Relaxed structures from a DFT study of CHNH adsorbed on Ru(0001)

They can include metastable forms and reference structures, such as a clean host or a free molecule. Learned potentials proposed many of the starting structures, and made any amorphous part.

A slab (CH2NRu64), relaxed in rev-vdW-DF2 with the first 32 atoms held:
68
Lattice="10.8425 0 0 -5.4212 9.3898 0 0 0 22.5" pbc="T T F"
Ru 0 1.565 6
Ru 2.711 1.565 6
Ru 5.421 1.565 6
Ru 8.132 1.565 6
Ru -1.355 3.912 6
Ru 1.355 3.912 6
Ru 4.066 3.912 6
Ru 6.777 3.912 6
Ru -2.711 6.26 6
Ru 0 6.26 6
Ru 2.711 6.26 6
Ru 5.421 6.26 6
Ru -4.066 8.607 6
Ru -1.355 8.607 6
Ru 1.355 8.607 6
Ru 4.066 8.607 6
Ru 1.355 0.783 8.138
Ru 4.066 0.783 8.138
Ru 6.777 0.783 8.138
Ru 9.487 0.783 8.138
Ru 0 3.13 8.138
Ru 2.711 3.13 8.138
Ru 5.421 3.13 8.138
Ru 8.132 3.13 8.138
Ru -1.355 5.477 8.138
Ru 1.355 5.477 8.138
Ru 4.066 5.477 8.138
Ru 6.777 5.477 8.138
Ru -2.711 7.825 8.138
Ru 0 7.825 8.138
Ru 2.711 7.825 8.138
Ru 5.421 7.825 8.138
Ru 0.005 1.541 10.234
Ru 2.712 1.565 10.268
Ru 5.425 1.565 10.265
Ru 8.146 1.565 10.273
Ru -1.344 3.905 10.266
Ru 1.368 3.906 10.258
Ru 4.069 3.912 10.27
Ru 6.791 3.909 10.275
Ru -2.709 6.257 10.273
Ru 0.012 6.256 10.262
Ru 2.727 6.263 10.263
Ru 5.429 6.252 10.275
Ru -4.053 8.602 10.273
Ru -1.349 8.599 10.27
Ru 1.365 8.601 10.27
Ru 4.068 8.602 10.268
Ru 1.352 0.79 12.325
Ru 4.06 0.792 12.328
Ru 6.779 0.792 12.325
Ru 9.484 0.767 12.325
Ru 2.728 3.116 12.33
Ru 5.417 3.132 12.331
Ru 8.096 3.11 12.342
Ru 4.067 5.476 12.328
Ru 6.764 5.478 12.334
Ru -2.716 7.836 12.332
Ru 2.719 7.842 12.33
Ru 5.426 7.825 12.33
Ru 0.007 7.878 12.323
Ru 0.01 3.116 12.376
Ru -1.349 5.499 12.423
Ru 1.342 5.49 12.382
C -0.558 4.158 14.021
N 0.085 5.36 14.057
H -1.139 3.848 14.902
H -0.003 5.968 14.88

A slab (CH2NRu64), relaxed in rev-vdW-DF2 with the first 32 atoms held:
68
Lattice="10.8425 0 0 -5.4212 9.3898 0 0 0 22.5" pbc="T T F"
Ru 0 1.565 6
Ru 2.711 1.565 6
Ru 5.421 1.565 6
Ru 8.132 1.565 6
Ru -1.355 3.912 6
Ru 1.355 3.912 6
Ru 4.066 3.912 6
Ru 6.777 3.912 6
Ru -2.711 6.26 6
Ru 0 6.26 6
Ru 2.711 6.26 6
Ru 5.421 6.26 6
Ru -4.066 8.607 6
Ru -1.355 8.607 6
Ru 1.355 8.607 6
Ru 4.066 8.607 6
Ru 1.355 0.783 8.138
Ru 4.066 0.783 8.138
Ru 6.777 0.783 8.138
Ru 9.487 0.783 8.138
Ru 0 3.13 8.138
Ru 2.711 3.13 8.138
Ru 5.421 3.13 8.138
Ru 8.132 3.13 8.138
Ru -1.355 5.477 8.138
Ru 1.355 5.477 8.138
Ru 4.066 5.477 8.138
Ru 6.777 5.477 8.138
Ru -2.711 7.825 8.138
Ru 0 7.825 8.138
Ru 2.711 7.825 8.138
Ru 5.421 7.825 8.138
Ru 5.423 6.261 10.241
Ru 0.004 1.561 10.267
Ru 2.719 1.56 10.266
Ru 5.423 1.569 10.275
Ru 8.143 1.564 10.261
Ru -1.352 3.907 10.273
Ru 1.366 3.905 10.275
Ru 4.068 3.906 10.262
Ru 6.787 3.912 10.258
Ru -2.705 6.255 10.266
Ru 0.012 6.253 10.274
Ru 2.712 6.256 10.272
Ru -4.06 8.602 10.264
Ru -1.345 8.603 10.269
Ru 1.364 8.598 10.271
Ru 4.075 8.603 10.273
Ru 6.783 0.728 12.312
Ru 1.358 0.779 12.331
Ru 4.06 0.768 12.332
Ru 9.498 0.777 12.331
Ru 0.008 3.118 12.331
Ru 2.72 3.122 12.331
Ru -1.315 5.488 12.328
Ru 1.37 5.464 12.335
Ru 4.054 5.485 12.323
Ru -2.706 7.837 12.328
Ru 0.004 7.82 12.326
Ru 2.728 7.816 12.332
Ru 5.434 7.814 12.329
Ru 5.416 3.103 12.382
Ru 8.135 3.124 12.432
Ru 6.797 5.526 12.389
N 6.66 3.236 14.043
C 7.3 4.443 14.024
H 6.721 2.64 14.877
H 7.842 4.761 14.927

A slab (CH2NRu64), relaxed in rev-vdW-DF2 with the first 32 atoms held:
68
Lattice="10.8425 0 0 -5.4212 9.3898 0 0 0 22.5" pbc="T T F"
Ru 0 1.565 6
Ru 2.711 1.565 6
Ru 5.421 1.565 6
Ru 8.132 1.565 6
Ru -1.355 3.912 6
Ru 1.355 3.912 6
Ru 4.066 3.912 6
Ru 6.777 3.912 6
Ru -2.711 6.26 6
Ru 0 6.26 6
Ru 2.711 6.26 6
Ru 5.421 6.26 6
Ru -4.066 8.607 6
Ru -1.355 8.607 6
Ru 1.355 8.607 6
Ru 4.066 8.607 6
Ru 1.355 0.783 8.138
Ru 4.066 0.783 8.138
Ru 6.777 0.783 8.138
Ru 9.487 0.783 8.138
Ru 0 3.13 8.138
Ru 2.711 3.13 8.138
Ru 5.421 3.13 8.138
Ru 8.132 3.13 8.138
Ru -1.355 5.477 8.138
Ru 1.355 5.477 8.138
Ru 4.066 5.477 8.138
Ru 6.777 5.477 8.138
Ru -2.711 7.825 8.138
Ru 0 7.825 8.138
Ru 2.711 7.825 8.138
Ru 5.421 7.825 8.138
Ru 1.356 8.605 10.242
Ru -0.002 1.562 10.275
Ru 2.723 1.563 10.271
Ru 5.425 1.566 10.272
Ru 8.139 1.566 10.262
Ru -1.347 3.908 10.266
Ru 1.364 3.906 10.269
Ru 4.078 3.906 10.274
Ru 6.788 3.907 10.276
Ru -2.705 6.259 10.267
Ru 0.008 6.258 10.264
Ru 2.718 6.258 10.266
Ru 5.428 6.26 10.273
Ru -4.059 8.599 10.261
Ru -1.346 8.601 10.273
Ru 4.072 8.599 10.258
Ru 1.406 0.804 12.312
Ru 4.082 0.772 12.332
Ru 6.764 0.79 12.323
Ru 0.009 3.143 12.332
Ru 2.717 3.129 12.326
Ru 5.44 3.124 12.334
Ru 8.144 3.126 12.331
Ru 4.077 5.438 12.328
Ru -1.351 5.477 12.331
Ru 1.347 5.467 12.328
Ru 6.791 5.476 12.331
Ru -2.7 7.818 12.331
Ru 0.016 7.82 12.329
Ru 9.509 0.801 12.383
Ru 2.678 7.784 12.39
Ru 5.428 7.826 12.431
C 3.869 7.887 14.025
N 4.595 9.045 14.043
H 3.87 7.261 14.929
H 5.146 9.288 14.874

A slab (CH2NRu64), relaxed in rev-vdW-DF2 with the first 32 atoms held:
68
Lattice="10.8425 0 0 -5.4212 9.3898 0 0 0 22.5" pbc="T T F"
Ru 0 1.565 6
Ru 2.711 1.565 6
Ru 5.421 1.565 6
Ru 8.132 1.565 6
Ru -1.355 3.912 6
Ru 1.355 3.912 6
Ru 4.066 3.912 6
Ru 6.777 3.912 6
Ru -2.711 6.26 6
Ru 0 6.26 6
Ru 2.711 6.26 6
Ru 5.421 6.26 6
Ru -4.066 8.607 6
Ru -1.355 8.607 6
Ru 1.355 8.607 6
Ru 4.066 8.607 6
Ru 1.355 0.783 8.138
Ru 4.066 0.783 8.138
Ru 6.777 0.783 8.138
Ru 9.487 0.783 8.138
Ru 0 3.13 8.138
Ru 2.711 3.13 8.138
Ru 5.421 3.13 8.138
Ru 8.132 3.13 8.138
Ru -1.355 5.477 8.138
Ru 1.355 5.477 8.138
Ru 4.066 5.477 8.138
Ru 6.777 5.477 8.138
Ru -2.711 7.825 8.138
Ru 0 7.825 8.138
Ru 2.711 7.825 8.138
Ru 5.421 7.825 8.138
Ru -4.061 8.583 10.234
Ru 0.011 1.557 10.266
Ru 2.723 1.558 10.258
Ru 5.425 1.565 10.27
Ru 8.147 1.562 10.275
Ru -1.354 3.909 10.273
Ru 1.367 3.908 10.262
Ru 4.082 3.915 10.264
Ru 6.784 3.904 10.274
Ru -2.698 6.255 10.273
Ru 0.006 6.251 10.27
Ru 2.72 6.254 10.27
Ru 5.423 6.255 10.268
Ru -1.354 8.607 10.268
Ru 1.36 8.607 10.265
Ru 4.08 8.607 10.273
Ru 4.083 0.769 12.33
Ru 6.772 0.784 12.331
Ru 9.451 0.763 12.342
Ru 5.422 3.129 12.328
Ru 8.119 3.131 12.334
Ru -1.361 5.489 12.332
Ru 1.362 5.53 12.323
Ru 4.074 5.495 12.33
Ru 6.781 5.478 12.33
Ru -2.714 7.833 12.325
Ru -0.006 7.835 12.328
Ru 2.712 7.835 12.325
Ru 5.418 7.809 12.325
Ru 1.366 0.769 12.376
Ru 2.697 3.143 12.383
Ru 0.006 3.151 12.422
C 0.797 1.811 14.021
N 1.439 3.014 14.057
H 0.215 1.502 14.902
H 1.348 3.622 14.88
